Computed properties of Cd3BiCl3 (Pm)

This crystal was derived from Zn3AsCl3 (Pm; itself a constructed crystal) by replacing Zn by Cd, then replacing As by Bi.

Structure relaxed by r2SCAN in our DFT code. Also run on that structure: the hybrid DD-PBE0 (our DFT code). Relaxed separately: PBEsol (our DFT code).

Computing times, on virtual CPUs of a shared AMD EPYC server
Method | k-points | One run
r2SCAN (our DFT code) | 4×6×4 | 89 s on 1 CPU
r2SCAN (VASP) | 4×6×4 | not given
PBEsol (our DFT code) | 4×6×4 | 44 s on 1 CPU
r2SCAN+D4 (our DFT code) | 4×6×4 | 42 s on 1 CPU
DD-PBE0 (our DFT code) | 2×3×2 | 48 s on 1 CPU
One run is the wall time to compute the 7-atom cell from scratch, at fixed geometry with those k-points, plus any analysis of its bands, orbitals and charges, which differs between methods. One run of DD-PBE0 (our DFT code) leaves out the run for its permittivity.

An atom moved by 0.8 Å as the cell relaxed, so its bonds may not be those that it was built with. The cell's proportions changed by 23% as it relaxed. Spin-orbit coupling is left out of the properties listed below, though the crystal holds Bi. DD-PBE0 is a dielectric-dependent global hybrid on PBE, whose share of exact exchange is 1/ε∞. By the cell's electronic permittivity in r2SCAN, 1/ε∞ is 17.8%.

{"space_group": "Pm (No. 6)", "abc_angstrom": [6.642, 4.817, 7.293], "angles": [90, 102.17, 90], "sites": [["Cl", "1a", 0.3791, 0, 0.8716], ["Cl", "1b", 0.9377, 0.5, 0.8368], ["Cl", "1b", 0.4127, 0.5, 0.4768], ["Cd", "1a", 0.0703, 0, 0.0105], ["Cd", "1a", 0.2196, 0, 0.522], ["Cd", "1b", 0.8191, 0.5, 0.4762], ["Bi", "1a", 0.8246, 0, 0.2758]]}

Property | Method and value
Band gap (eV) | r2SCAN gives 0.83, DD-PBE0 gives 1.48, PBEsol gives 0.50
Formation energy (eV/atom) | r2SCAN gives −0.800, PBEsol gives −0.623
Volume per atom (Å³) | r2SCAN gives 32.58, PBEsol gives 31.11
Bulk modulus (GPa) | r2SCAN gives 14, PBEsol gives 15

In r2SCAN the gap is direct; the valence edge is mainly Bi p; the conduction edge is mainly Cd s and Bi p. The hybrid HSE06 in our DFT code has no result, as it relaxes the crystal to another structure. The machine-learned potential PET-OMat-S has no result, as it relaxes the crystal to another structure.

At 0 K, PBEsol finds no imaginary vibration at the zone centre.